Relaxed point defects in Bi2AsS2 (C2/m)

Each is one defect in a periodic cell, named by the atoms that it adds and removes. Nearby atoms may have rearranged, and its site needn't be the most stable one. Unless it was free, the lattice is the bulk crystal's, which may come from another functional.

One Bi vacancy (As10Bi19S20, charge +1), loosely relaxed in r2SCAN+rVV10:
49
Lattice="10.8403 0 -0.073 5.4202 -10.1429 -0.0365 4.8734 0 -11.727" pbc="T T T"
As 11.516 -6.146 -11.671
As 16.929 -4.011 -11.694
As 16.992 -8.159 -11.642
As 11.581 -1.971 -11.644
As 14.651 -7.731 -11.255
As 9.222 -2.372 -11.238
Bi 17.615 -6.046 -9.903
Bi 12.223 -4.082 -9.946
Bi 11.843 -8.204 -9.805
Bi 6.424 -1.934 -9.768
Bi 12.01 -0.004 -9.718
S 14.911 -6.32 -9.397
S 9.466 -3.799 -9.405
S 9.341 -8.146 -9.022
S 14.778 -1.984 -9.049
S 9.45 -0.002 -8.964
Bi 14.688 -8.136 -7.157
Bi 9.261 -10.136 -7.136
Bi 14.735 -3.964 -7.081
Bi 9.264 -2.01 -7.135
Bi 9.342 -6.175 -7.019
S 11.857 -6.013 -6.961
S 6.401 -4.165 -6.988
S 11.805 -10.121 -6.887
S 17.232 -8.071 -6.896
S 11.801 -2.083 -6.849
S 9.243 -8.015 -5.083
S 14.645 -6.06 -5.071
S 3.836 -2.136 -5.057
S 9.293 -0.027 -5.072
S 9.234 -4.106 -5.019
Bi 11.779 -4.113 -4.751
Bi 6.344 -6.065 -4.705
Bi 11.862 -0.014 -4.744
Bi 11.811 -8.237 -4.62
Bi 6.389 -1.967 -4.614
S 6.235 -8.125 -2.878
S 11.723 -2.005 -2.888
S 6.027 -0.04 -2.867
S 11.695 -6.131 -2.818
S 6.277 -4.011 -2.792
Bi 14.594 -8.15 -2.113
Bi 9.212 -1.979 -2.126
Bi 9.225 -6.194 -1.847
Bi 3.796 -3.955 -1.8
As 9.65 -3.99 -0.255
As 4.235 -6.148 -0.178
As 9.654 -0.01 -0.204
As 1.237 -0.004 -0.022

One Bi vacancy (As10Bi19S20, charge -1), relaxed in r2SCAN+rVV10:
49
Lattice="10.8403 0 -0.073 5.4202 -10.1429 -0.0365 4.8734 0 -11.727" pbc="T T T"
As 16.895 -4.099 -11.755
As 16.879 -8.189 -11.708
As 11.447 -6.076 -11.687
As 11.44 -1.969 -11.64
Bi 11.928 -8.156 -9.906
Bi 17.322 -6.074 -9.857
Bi 6.572 -1.985 -9.881
Bi 17.469 -10.14 -9.821
Bi 11.889 -4.057 -9.826
S 14.879 -2.049 -9.064
S 14.933 -10.126 -8.96
S 9.435 -8.117 -9.013
S 14.83 -6.124 -9.031
S 9.377 -4.027 -8.997
Bi 14.76 -4.03 -7.165
Bi 14.735 -8.092 -7.093
Bi 9.35 -6.095 -7.103
Bi 9.319 -2.022 -7.079
Bi 3.91 -0.012 -7.091
S 11.884 -10.131 -6.902
S 11.89 -6.01 -6.917
S 6.455 -4.132 -6.895
S 17.282 -8.082 -6.806
S 11.868 -2.049 -6.795
S 9.296 -8.134 -5.037
S 14.709 -6.055 -5.002
S 9.282 -4.091 -4.993
S 3.899 -2.035 -5.008
S 9.35 -0.006 -4.96
Bi 11.845 -8.247 -4.66
Bi 6.413 -6.062 -4.683
Bi 11.824 -4.118 -4.716
Bi 6.438 -1.948 -4.641
Bi 11.895 -0.018 -4.645
S 6.259 -0.022 -2.869
S 6.27 -8.094 -2.788
S 11.685 -6.161 -2.821
S 6.289 -3.978 -2.782
S 11.679 -2.05 -2.819
Bi 14.587 -8.078 -2.073
Bi 9.192 -6.36 -1.978
Bi 3.785 -3.769 -1.979
Bi 9.145 -2.076 -2.016
As 15.022 -10.142 -0.213
As 9.664 -8.517 -0.155
As 4.169 -5.966 -0.177
As 9.602 -4.161 -0.175
As 4.198 -1.613 -0.147
As 1.176 -0.009 -0.046

One Bi vacancy (As10Bi19S20, charge -3), relaxed in r2SCAN+rVV10:
49
Lattice="10.8403 0 -0.073 5.4202 -10.1429 -0.0365 4.8734 0 -11.727" pbc="T T T"
As 16.948 -8.147 -11.676
As 16.911 -4.045 -11.706
As 11.541 -2.018 -11.654
As 11.511 -6.134 -11.629
As 6.069 -0.017 -11.564
Bi 17.328 -6.088 -9.847
Bi 11.926 -4.07 -9.804
Bi 11.778 -8.139 -9.696
Bi 6.367 -2.05 -9.67
Bi 12.026 -0.015 -9.733
S 9.296 -8.115 -9.005
S 14.82 -6.091 -8.999
S 9.42 -4.055 -8.961
S 14.764 -2.013 -8.982
S 9.462 -0.01 -8.994
Bi 9.234 -6.242 -7.153
Bi 14.669 -3.904 -7.167
Bi 14.676 -8.174 -7.103
Bi 9.263 -1.969 -7.067
S 17.256 -8.137 -6.941
S 11.787 -6.118 -6.89
S 11.839 -1.997 -6.892
S 11.949 -10.127 -6.799
S 6.375 -4.013 -6.826
S 14.696 -6.131 -4.985
S 9.475 -0.004 -5.019
Bi 11.744 -8.204 -4.857
S 9.233 -8.05 -4.924
S 9.268 -4.031 -4.945
Bi 12.079 -0.004 -4.928
S 3.802 -2.102 -4.832
Bi 6.325 -1.893 -4.833
Bi 6.393 -6.078 -4.683
Bi 11.797 -4.08 -4.716
S 11.701 -10.121 -2.856
S 11.765 -2.006 -2.898
S 6.338 -8.129 -2.848
S 11.738 -6.043 -2.831
S 6.362 -4.095 -2.83
Bi 14.663 -8.107 -2.102
Bi 9.243 -2.025 -2.099
Bi 9.235 -6.115 -2.039
Bi 3.864 -4.041 -2.05
Bi 3.778 -0.004 -1.949
As 9.636 -4.045 -0.209
As 9.639 -0.012 -0.204
As 9.659 -8.121 -0.127
As 4.228 -6.083 -0.147
As 4.252 -2.049 -0.12

One Bi vacancy (As10Bi19S20, charge -2, atomic moments summing to 0.6 μB), loosely relaxed in r2SCAN+rVV10:
49
Lattice="10.8403 0 -0.073 5.4202 -10.1429 -0.0365 4.8734 0 -11.727" pbc="T T T"
As 16.908 -4.114 -11.758
As 16.858 -8.145 -11.692
As 11.482 -6.074 -11.69
As 11.402 -2.028 -11.62
Bi 6.851 -1.998 -10.059
Bi 12.047 -8.176 -9.965
Bi 17.343 -6.076 -9.836
Bi 11.933 -4.062 -9.801
Bi 11.965 -0.015 -9.8
S 14.938 -2.033 -9.067
S 14.888 -10.13 -8.967
S 9.501 -8.129 -9.02
S 14.848 -6.108 -9.018
S 9.423 -4.064 -8.974
Bi 14.757 -3.965 -7.195
Bi 3.921 -0.037 -7.153
Bi 14.712 -8.076 -7.078
Bi 9.358 -6.15 -7.098
Bi 9.301 -2.043 -7.07
S 11.886 -10.137 -6.837
S 17.262 -8.098 -6.821
S 11.892 -6.048 -6.847
S 6.45 -4.105 -6.839
S 11.848 -2.038 -6.806
S 9.272 -8.137 -5.011
S 14.694 -6.076 -5.012
S 9.28 -4.088 -4.997
S 3.867 -2.029 -5.002
S 9.335 -0.012 -4.972
Bi 6.394 -6.053 -4.691
Bi 11.826 -4.123 -4.708
Bi 11.811 -8.252 -4.629
Bi 6.4 -1.946 -4.603
Bi 11.887 -0.019 -4.646
S 6.247 -8.101 -2.794
S 11.665 -6.121 -2.817
S 6.247 -4.015 -2.773
S 11.647 -2.046 -2.819
S 6.219 -0.025 -2.815
Bi 14.571 -8.117 -2.028
Bi 9.148 -6.182 -1.986
Bi 9.113 -2.023 -1.968
Bi 3.731 -3.922 -1.941
As 9.624 -8.317 -0.253
As 4.162 -1.689 -0.33
As 6.646 -10.135 -0.151
As 4.192 -6.041 -0.129
As 9.614 -4.088 -0.133
As 9.639 0 -0.117

One Bi vacancy (As10Bi19S20, charge -4, atomic moments summing to 0.7 μB), relaxed in r2SCAN+rVV10:
49
Lattice="10.8403 0 -0.073 5.4202 -10.1429 -0.0365 4.8734 0 -11.727" pbc="T T T"
As 16.94 -8.138 -11.668
As 16.901 -4.042 -11.693
As 11.531 -2.021 -11.653
As 11.503 -6.125 -11.613
As 6.055 -0.014 -11.547
Bi 17.299 -6.084 -9.821
Bi 11.888 -4.059 -9.776
Bi 11.742 -8.126 -9.67
Bi 11.981 -0.011 -9.725
Bi 6.334 -2.049 -9.646
S 9.256 -8.101 -9.002
S 14.785 -6.094 -8.989
S 14.73 -2.031 -8.976
S 9.433 -0.014 -8.99
S 9.381 -4.051 -8.947
Bi 14.656 -8.163 -7.068
Bi 9.195 -6.229 -7.099
Bi 14.631 -3.937 -7.13
Bi 9.237 -1.99 -7.04
S 17.247 -8.134 -6.941
S 11.793 -6.109 -6.873
S 11.837 -2.021 -6.882
S 11.968 -10.142 -6.802
S 6.386 -4.034 -6.819
Bi 17.519 -10.142 -4.981
S 14.694 -6.115 -5
S 9.281 -4.032 -4.96
S 9.492 -0.002 -4.999
Bi 11.787 -8.176 -4.871
S 9.249 -8.028 -4.911
Bi 11.854 -4.103 -4.751
S 3.817 -2.107 -4.825
Bi 6.349 -1.913 -4.849
Bi 6.452 -6.054 -4.717
S 11.732 -10.119 -2.861
S 6.376 -8.123 -2.857
S 11.799 -2.004 -2.903
S 11.762 -6.058 -2.84
S 6.386 -4.096 -2.832
Bi 14.703 -8.1 -2.137
Bi 9.246 -6.115 -2.064
Bi 3.873 -4.051 -2.089
Bi 9.283 -2.038 -2.126
Bi 3.811 -0.001 -1.978
As 4.221 -6.08 -0.167
As 9.628 -4.053 -0.218
As 9.63 -0.009 -0.228
As 9.651 -8.117 -0.139
As 4.243 -2.055 -0.149

One As vacancy (As9Bi20S20, charge +1), relaxed in r2SCAN+rVV10:
49
Lattice="10.8403 0 -0.073 5.4202 -10.1429 -0.0365 4.8734 0 -11.727" pbc="T T T"
As 20.042 -9.924 -11.82
As 16.857 -8.215 -11.755
As 11.389 -6.242 -11.764
As 11.51 -2.122 -11.728
As 16.944 -4.121 -11.563
Bi 11.386 -8.67 -10.357
Bi 11.935 -4.207 -9.899
Bi 12.053 -0.08 -9.902
Bi 17.336 -6.27 -9.837
Bi 6.63 -2.42 -9.344
S 14.792 -6.163 -9.101
S 14.922 -1.907 -9.075
S 9.413 -4.028 -8.966
S 9.483 -0.022 -9.009
S 9.35 -8.041 -8.896
Bi 14.718 -8.146 -7.232
Bi 14.657 -4.076 -7.241
Bi 9.313 -10.127 -7.059
S 6.436 -3.998 -7.106
Bi 9.432 -1.922 -7.076
Bi 9.301 -5.96 -7.012
S 17.266 -8.088 -6.886
S 11.866 -10.066 -6.817
S 11.845 -6.027 -6.79
S 11.959 -2.001 -6.817
S 14.7 -5.992 -5.145
S 14.738 -10.136 -5.022
S 3.927 -2.084 -5.021
S 9.295 -8.082 -4.929
S 9.311 -4 -4.899
Bi 11.846 -8.041 -4.761
Bi 17.279 -10.103 -4.746
Bi 11.864 -4.035 -4.666
Bi 6.467 -1.999 -4.717
Bi 6.374 -6.149 -4.636
S 6.336 -0.036 -2.852
S 6.217 -8.065 -2.8
S 11.725 -6.038 -2.803
S 6.299 -4.034 -2.818
S 11.838 -1.942 -2.772
Bi 3.855 -0.009 -2.096
Bi 14.442 -8.069 -1.986
Bi 9.212 -6.022 -1.992
Bi 3.791 -3.955 -2.024
Bi 9.378 -1.894 -1.875
As 9.565 -8.147 -0.218
As 4.124 -5.995 -0.168
As 9.659 -4.006 -0.078
As 4.216 -1.961 -0.134

One As vacancy (As9Bi20S20, charge -1), relaxed in r2SCAN+rVV10:
49
Lattice="10.8403 0 -0.073 5.4202 -10.1429 -0.0365 4.8734 0 -11.727" pbc="T T T"
As 16.901 -8.064 -11.782
As 11.48 -6.331 -11.654
As 16.956 -3.904 -11.658
As 11.51 -2.174 -11.724
Bi 12.33 -0.022 -10.134
Bi 11.801 -8.619 -9.893
Bi 17.395 -6.04 -9.901
Bi 11.965 -4.228 -9.837
Bi 6.607 -1.837 -9.693
S 14.908 -10.139 -9.074
S 14.86 -6.073 -9.066
S 9.465 -4.095 -9.009
S 14.9 -1.995 -8.993
S 9.42 -8.134 -8.937
Bi 14.724 -8.145 -7.24
Bi 14.718 -4.067 -7.156
Bi 9.318 -1.957 -7.245
Bi 9.287 -6.024 -7.057
Bi 3.825 -0.007 -7.018
S 11.807 -10.094 -6.861
S 17.262 -8.089 -6.882
S 11.875 -2.047 -6.857
S 11.83 -6.065 -6.809
S 6.436 -4.083 -6.783
S 14.647 -6.1 -5.038
S 9.252 -4.077 -4.969
S 9.254 -0.01 -5.049
S 9.264 -8.099 -4.94
S 3.906 -2.044 -4.946
Bi 17.205 -10.135 -4.76
Bi 11.818 -8.036 -4.72
Bi 6.348 -6.141 -4.666
Bi 11.801 -4.014 -4.708
Bi 6.46 -2.088 -4.726
S 11.726 -10.139 -2.856
S 6.227 -8.164 -2.776
S 11.657 -6.043 -2.826
S 6.269 -4.046 -2.827
S 11.703 -1.966 -2.822
Bi 9.271 -10.138 -2.082
Bi 14.483 -8.125 -2.014
Bi 3.748 -4.016 -1.995
Bi 9.113 -6.04 -1.924
Bi 9.19 -1.93 -1.909
As 15.214 -10.019 -0.171
As 4.212 -6.066 -0.158
As 9.607 -8.134 -0.147
As 9.663 -3.986 -0.1
As 4.224 -1.989 -0.129

One S vacancy (As10Bi20S19, charge +2), loosely relaxed in r2SCAN+rVV10:
49
Lattice="10.8403 0 -0.073 5.4202 -10.1429 -0.0365 4.8734 0 -11.727" pbc="T T T"
As 16.891 -8.211 -11.769
As 16.921 -4.055 -11.761
As 11.503 -6.094 -11.719
As 11.472 -1.972 -11.731
As 6.075 -0.007 -11.437
Bi 17.426 -6.132 -9.978
Bi 11.957 -4.036 -9.907
Bi 11.962 -0.018 -9.808
Bi 11.985 -8 -9.748
Bi 6.584 -2.164 -9.705
S 9.462 -8.096 -8.993
S 14.931 -6.048 -9.039
S 9.445 -4.099 -8.989
S 14.878 -2.038 -9.025
S 9.453 -0.012 -9.015
Bi 14.786 -8.115 -7.179
Bi 14.657 -4.039 -7.169
Bi 9.37 -10.139 -7.108
Bi 9.233 -6.089 -7.12
Bi 9.363 -1.994 -7.115
S 11.905 -10.116 -6.855
S 17.329 -8.109 -6.892
S 11.903 -2.016 -6.863
S 11.843 -6.128 -6.801
S 6.415 -4.015 -6.784
S 14.746 -10.139 -5.079
S 9.302 -8.133 -4.962
S 14.699 -6.108 -5.037
S 9.291 -4.056 -4.985
S 3.91 -2.023 -4.955
Bi 11.838 -7.931 -4.869
Bi 6.433 -2.236 -4.832
Bi 11.863 0.001 -4.782
Bi 11.829 -3.971 -4.669
Bi 6.4 -6.178 -4.646
S 11.732 -6.035 -2.851
S 6.281 -8.141 -2.794
S 6.302 -4.083 -2.824
S 11.685 -1.99 -2.841
Bi 14.593 -8.117 -2.086
Bi 9.215 -6.091 -2.053
Bi 3.778 -4.031 -2.017
Bi 9.167 -2.033 -2.037
Bi 8.687 -10.121 -1.653
As 15.075 -10.141 -0.233
As 4.216 -6.083 -0.175
As 9.63 -4.06 -0.185
As 9.616 -8.036 -0.089
As 4.177 -2.088 -0.058

One interstitial Bi atom (As10Bi21S20, charge +1), loosely relaxed in r2SCAN+rVV10:
51
Lattice="10.8403 0 -0.073 5.4202 -10.1429 -0.0365 4.8734 0 -11.727" pbc="T T T"
As 19.979 -9.964 -11.758
As 16.967 -8.233 -11.75
As 16.936 -4.073 -11.789
As 14.522 -4.04 -11.788
As 11.555 -10.054 -11.724
As 14.558 -8.251 -11.75
As 11.53 -6.121 -11.609
As 11.526 -2.026 -11.583
Bi 17.493 -6.149 -10.01
Bi 6.705 -1.979 -9.953
Bi 17.368 -10.135 -9.765
Bi 11.944 -4.098 -9.768
Bi 12.001 -8.164 -9.743
S 14.938 -1.836 -9.354
S 14.935 -6.21 -9.217
S 9.42 -4.076 -9.057
S 9.454 -8.105 -9.045
S 9.412 -0.025 -8.995
Bi 15.03 -3.963 -7.798
Bi 9.343 -10.122 -7.187
Bi 9.241 -6.099 -7.158
Bi 14.721 -8.182 -7.144
Bi 9.299 -2.093 -7.134
S 11.81 -6.165 -7.034
S 11.861 -2.009 -6.986
S 17.265 -8.087 -6.938
S 6.585 -4.117 -6.886
S 6.469 -0.054 -6.948
Bi 12.891 -4.174 -5.634
S 9.126 -4.11 -5.169
S 9.27 -8.17 -5.084
S 9.312 -0.005 -5.071
S 3.919 -1.994 -5.012
S 14.672 -6.244 -4.855
Bi 17.286 -10.102 -4.789
Bi 6.464 -2.094 -4.762
Bi 11.814 -8.228 -4.748
Bi 6.404 -6.067 -4.743
Bi 10.991 -4.067 -3.35
S 6.364 -8.1 -2.864
S 6.313 -0.068 -2.874
S 6.338 -4.047 -2.84
S 11.707 -6.57 -2.675
S 11.674 -1.549 -2.613
Bi 9.224 -10.116 -2.052
Bi 14.674 -8.121 -2.134
Bi 3.838 -4.033 -2.064
Bi 9.023 -6.22 -1.757
Bi 9.03 -1.83 -1.739
As 4.26 -6.076 -0.235
As 4.259 -2.025 -0.205

One interstitial Bi atom (As10Bi21S20, charge +3), loosely relaxed in r2SCAN+rVV10:
51
Lattice="10.8403 0 -0.073 5.4202 -10.1429 -0.0365 4.8734 0 -11.727" pbc="T T T"
As 17.002 -8.11 -11.556
As 17.013 -4.133 -11.602
Bi 12.719 -3.828 -10.473
Bi 12.661 -8.382 -10.406
Bi 6.532 -2.056 -9.717
Bi 11.913 -0.05 -9.733
Bi 17.261 -6.105 -9.628
Bi 10.984 -6.044 -9.117
S 14.704 -6.089 -8.998
S 14.841 -2.039 -9.028
S 9.385 -0.045 -8.966
S 9.132 -7.881 -8.749
S 9.164 -4.203 -8.719
Bi 9.326 -10.118 -7.06
Bi 14.62 -8.124 -7.108
Bi 14.596 -4.019 -7.122
Bi 9.298 -2.024 -7.02
S 11.858 -10.111 -6.896
S 17.161 -8.096 -6.92
S 6.293 -4.085 -6.823
S 11.822 -2.072 -6.833
Bi 8.882 -6.092 -6.572
S 11.533 -6.078 -6.486
S 14.5 -6.092 -4.996
S 3.825 -1.99 -4.981
S 9.266 -0.008 -4.942
Bi 17.253 -10.09 -4.81
S 9.266 -8.276 -4.812
Bi 6.384 -2.072 -4.771
Bi 11.869 -8.198 -4.651
S 9.241 -3.951 -4.675
Bi 6.16 -6.082 -4.594
Bi 11.833 -3.959 -4.614
S 6.238 -8.13 -2.8
S 11.76 -6.117 -2.825
S 6.226 -4.022 -2.832
S 11.744 -1.908 -2.838
S 6.328 -0.086 -2.801
Bi 9.209 -6.081 -2.314
Bi 9.2 -1.753 -2.195
Bi 3.794 -0.21 -2.067
Bi 14.577 -8.109 -1.972
Bi 3.718 -4.071 -1.898
As 9.834 -3.977 -0.587
As 9.809 -8.152 -0.486
As 6.802 -6.118 -0.294
As 6.693 -1.801 -0.152
As 15.12 -10.096 -0.114
As 4.369 -6.082 -0.122
As 4.285 -2.085 -0.056
As 1.249 -0.248 -0.087

One interstitial Bi atom (As10Bi21S20, charge +5), loosely relaxed in r2SCAN+rVV10:
51
Lattice="10.8403 0 -0.073 5.4202 -10.1429 -0.0365 4.8734 0 -11.727" pbc="T T T"
As 17.263 -4.161 -11.75
As 14.488 -0.121 -11.74
As 16.908 -8.287 -11.458
As 11.379 -2.229 -11.544
Bi 11.94 -8.159 -10.072
Bi 10.708 -4.552 -10.079
Bi 13.762 -3.928 -10.065
Bi 6.805 -1.977 -9.985
Bi 17.523 -6.172 -9.783
Bi 11.895 -0.236 -9.583
S 9.447 -8.008 -9.01
S 15.006 -5.947 -8.99
S 15.128 -2.097 -8.931
S 9.382 -0.022 -8.893
S 8.787 -3.939 -8.633
Bi 9.422 -9.941 -7.126
Bi 14.804 -8.116 -7.049
S 17.329 -8.038 -6.994
S 11.943 -10.105 -6.905
Bi 9.269 -6.117 -6.893
S 11.836 -5.963 -6.866
Bi 9.192 -1.847 -6.889
Bi 14.763 -4.003 -6.762
S 11.78 -1.987 -6.822
S 6.44 -4.048 -6.57
S 9.385 -8.165 -4.97
S 14.713 -6.087 -4.962
S 14.832 -9.941 -4.895
S 3.897 -1.942 -4.855
Bi 11.977 -0.116 -4.868
Bi 11.972 -8.121 -4.832
S 9.276 -4.091 -4.826
Bi 11.816 -4.125 -4.759
Bi 6.453 -2.017 -4.628
Bi 6.418 -6.021 -4.53
S 11.859 -6.16 -2.892
S 11.763 -1.917 -2.913
S 11.82 -10.029 -2.813
S 6.332 -3.978 -2.759
S 6.109 -7.996 -2.524
Bi 9.354 -6.204 -2.221
Bi 9.26 -1.829 -2.193
Bi 9.255 -9.999 -2.107
Bi 3.713 -3.961 -2.129
Bi 14.099 -8.266 -1.709
As 6.596 -6.673 -0.747
As 10.108 -4.031 -0.697
As 4.324 -5.924 -0.255
As 4.163 -1.929 -0.277
As 9.688 -8.059 -0.169
As 1.196 -0.064 -0.101

One interstitial Bi atom (As10Bi21S20, charge -1), relaxed in r2SCAN+rVV10:
51
Lattice="10.8403 0 -0.073 5.4202 -10.1429 -0.0365 4.8734 0 -11.727" pbc="T T T"
As 16.967 -8.358 -11.803
As 19.954 -9.978 -11.718
As 11.56 -6.159 -11.636
As 6.109 -0.032 -11.57
As 11.512 -2.043 -11.513
Bi 17.558 -6.268 -10.109
Bi 6.736 -2.189 -9.922
Bi 11.985 -4.137 -9.764
Bi 11.996 -8.199 -9.74
Bi 11.789 -0.048 -9.597
S 14.335 -1.513 -9.352
S 14.98 -6.289 -9.246
S 14.62 -10.125 -8.981
S 9.434 -8.064 -8.974
S 9.446 -4.114 -9.002
Bi 15.418 -3.795 -8.318
Bi 9.206 -10.1 -7.186
Bi 14.687 -8.096 -7.147
Bi 9.299 -6.055 -7.062
Bi 9.214 -2.122 -7.107
S 11.788 -1.958 -7.062
S 11.851 -6.229 -6.975
S 6.324 -0.177 -6.986
S 17.239 -8.07 -6.926
S 6.697 -4.111 -6.717
Bi 13.258 -4.086 -5.97
S 14.669 -10.112 -5.106
S 9.227 -4.033 -5.026
S 9.253 -8.11 -4.943
Bi 17.219 -10.064 -4.816
S 14.717 -6.171 -4.822
S 3.85 -1.969 -4.813
Bi 11.794 -8.292 -4.744
Bi 6.452 -6.043 -4.69
Bi 6.402 -2.085 -4.717
Bi 11.35 -4.055 -3.52
S 6.372 -8.129 -2.846
S 6.375 -4.047 -2.797
S 6.238 -0.084 -2.812
S 11.785 -6.609 -2.72
S 11.571 -1.516 -2.642
Bi 14.67 -8.159 -2.111
Bi 9.11 -10.108 -2.001
Bi 3.846 -4.029 -2.039
Bi 9.195 -6.154 -1.929
Bi 9.034 -1.837 -1.741
As 4.283 -6.106 -0.234
As 9.68 -8.169 -0.093
As 9.695 -4.054 -0.116
As 12.116 -4.147 -0.148
As 4.235 -2.037 -0.15

One interstitial Bi atom (As10Bi21S20, charge -3), loosely relaxed in r2SCAN+rVV10:
51
Lattice="10.8403 0 -0.073 5.4202 -10.1429 -0.0365 4.8734 0 -11.727" pbc="T T T"
As 11.499 -10.095 -11.682
As 16.887 -8.095 -11.701
As 11.505 -6.163 -11.73
As 9.095 -6.087 -11.74
As 16.931 -4.084 -11.7
Bi 12.547 -4.037 -10.293
Bi 11.958 -8.085 -9.767
Bi 17.281 -6.074 -9.763
Bi 6.474 -2.023 -9.787
Bi 11.945 -0.002 -9.819
S 8.72 -4.117 -9.189
S 9.42 -8.021 -9.003
S 14.747 -6.071 -8.984
S 14.835 -2.053 -9
S 9.402 -0.078 -9.009
Bi 11.361 -3.853 -7.439
Bi 8.97 -2.065 -7.271
Bi 9.166 -5.969 -7.212
Bi 9.317 -10.108 -7.088
Bi 14.619 -8.104 -7.097
Bi 14.673 -4.065 -6.983
S 12.266 -1.234 -7.017
S 12.148 -6.717 -6.905
S 17.264 -7.954 -6.811
S 6.524 -0.132 -6.781
S 6.371 -4.09 -6.717
S 9.3 -8.122 -5.013
S 14.715 -6.106 -5.01
S 9.303 -0.092 -5.035
Bi 17.279 -9.974 -4.859
S 3.879 -2.002 -4.932
Bi 11.854 -8.288 -4.789
Bi 6.463 -6.083 -4.72
S 9.283 -4.103 -4.628
Bi 6.427 -2.068 -4.611
Bi 11.852 -4.124 -4.413
S 6.236 -8.002 -2.753
S 11.698 -6.319 -2.766
S 11.74 -1.886 -2.848
S 6.283 -4.058 -2.741
S 6.24 -0.13 -2.728
Bi 9.155 -6.253 -2.189
Bi 9.212 -1.889 -2.242
Bi 14.575 -8.073 -2.007
Bi 3.778 -4.073 -1.874
Bi 3.705 -0.055 -1.916
As 9.738 -4.058 -0.559
As 9.608 -8.127 -0.151
As 9.645 -0.013 -0.184
As 6.655 -1.938 -0.058
As 4.231 -2.041 -0.039

One interstitial As atom (As11Bi20S20, charge +1), loosely relaxed in r2SCAN+rVV10:
51
Lattice="10.8403 0 -0.073 5.4202 -10.1429 -0.0365 4.8734 0 -11.727" pbc="T T T"
As 11.696 -10.135 -11.715
As 16.914 -8.12 -11.655
As 11.466 -6.116 -11.714
As 11.405 -1.968 -11.598
As 13.92 -1.605 -10.205
Bi 7.05 -2.132 -10.096
Bi 11.927 -8.099 -9.814
Bi 17.302 -6.063 -9.833
Bi 11.85 -4.08 -9.84
Bi 17.068 -10.076 -9.64
S 14.466 -10.124 -8.969
S 9.39 -8.162 -9.005
S 14.789 -6.106 -9.017
S 9.374 -4.091 -8.983
S 4.678 -1.874 -8.615
Bi 14.607 -8.152 -7.12
Bi 9.276 -6.119 -7.146
Bi 14.711 -4.167 -7.051
Bi 9.238 -10.026 -6.999
Bi 9.217 -2.039 -7.038
S 17.178 -8.147 -6.882
S 11.818 -6.126 -6.892
S 11.772 -1.962 -6.926
S 11.799 -10.063 -6.691
S 6.409 -4.131 -6.744
S 9.273 -8.119 -4.954
S 14.675 -6.053 -5.016
S 9.262 -4.083 -5.022
S 9.214 -0.034 -4.988
S 3.804 -2.053 -4.903
Bi 17.176 -10.141 -4.779
Bi 11.804 -4.098 -4.779
Bi 11.839 -8.142 -4.703
Bi 6.34 -2.015 -4.669
Bi 6.407 -6.116 -4.643
S 11.645 -6.033 -2.872
S 11.684 -2.092 -2.903
S 11.677 -10.141 -2.823
S 6.141 -8.158 -2.77
S 6.27 -4.081 -2.78
Bi 9.185 -2.173 -2.164
Bi 9.116 -10.022 -2.135
Bi 9.151 -6.072 -2.067
Bi 3.714 -4.15 -2.089
Bi 14.44 -8.08 -1.876
As 4.192 -2.021 -0.372
As 9.876 -0.181 -0.308
As 9.642 -8.081 -0.215
As 9.627 -4.043 -0.174
As 4.18 -6.028 -0.073
As 12.039 -4.145 -0.083

One interstitial As atom (As11Bi20S20, charge +3), loosely relaxed in r2SCAN+rVV10:
51
Lattice="10.8403 0 -0.073 5.4202 -10.1429 -0.0365 4.8734 0 -11.727" pbc="T T T"
As 16.868 -8.137 -11.761
As 16.863 -4.092 -11.68
As 11.576 -2.049 -11.727
As 7.983 -0.575 -10.519
Bi 11.809 -7.966 -10.008
Bi 12.178 -0.023 -9.98
Bi 17.276 -6.195 -9.864
Bi 11.87 -4.036 -9.819
Bi 6.583 -2.667 -9.289
S 9.362 -8.117 -9.067
S 14.768 -6.055 -9.027
S 9.352 -4.025 -8.974
S 14.862 -2.019 -9.002
S 9.606 -0.155 -8.968
Bi 9.247 -6.128 -7.154
Bi 14.581 -4.001 -7.155
Bi 9.32 -10.119 -7.097
Bi 14.718 -7.988 -7.078
S 11.858 -10.13 -6.872
S 11.806 -6.058 -6.944
Bi 9.291 -2.102 -6.946
S 17.244 -8.066 -6.841
S 11.835 -1.994 -6.807
S 6.338 -4.213 -6.664
S 14.672 -10.13 -5.014
S 9.283 -8.098 -4.991
S 14.622 -6.173 -4.971
S 9.24 -4.117 -4.974
S 3.83 -1.99 -4.979
Bi 11.84 -8.075 -4.859
Bi 11.798 -4.093 -4.737
Bi 6.369 -2.011 -4.685
Bi 11.783 -0.034 -4.744
Bi 6.34 -5.963 -4.627
S 11.783 -10.085 -2.94
S 11.684 -6.068 -2.854
S 11.68 -2.054 -2.876
S 6.067 -3.973 -2.782
S 6.263 -8.257 -2.509
Bi 9.276 -9.988 -2.385
Bi 9.148 -6 -2.061
Bi 9.161 -2.067 -2.133
Bi 14.306 -8.05 -1.975
Bi 3.49 -4.124 -1.958
As 6.487 -9.59 -0.583
As 4.353 -1.884 -0.457
As 9.595 -8.136 -0.309
As 9.573 -0.032 -0.291
As 9.577 -3.999 -0.165
As 4.113 -6.038 -0.071
As 6.529 -5.911 -0.06
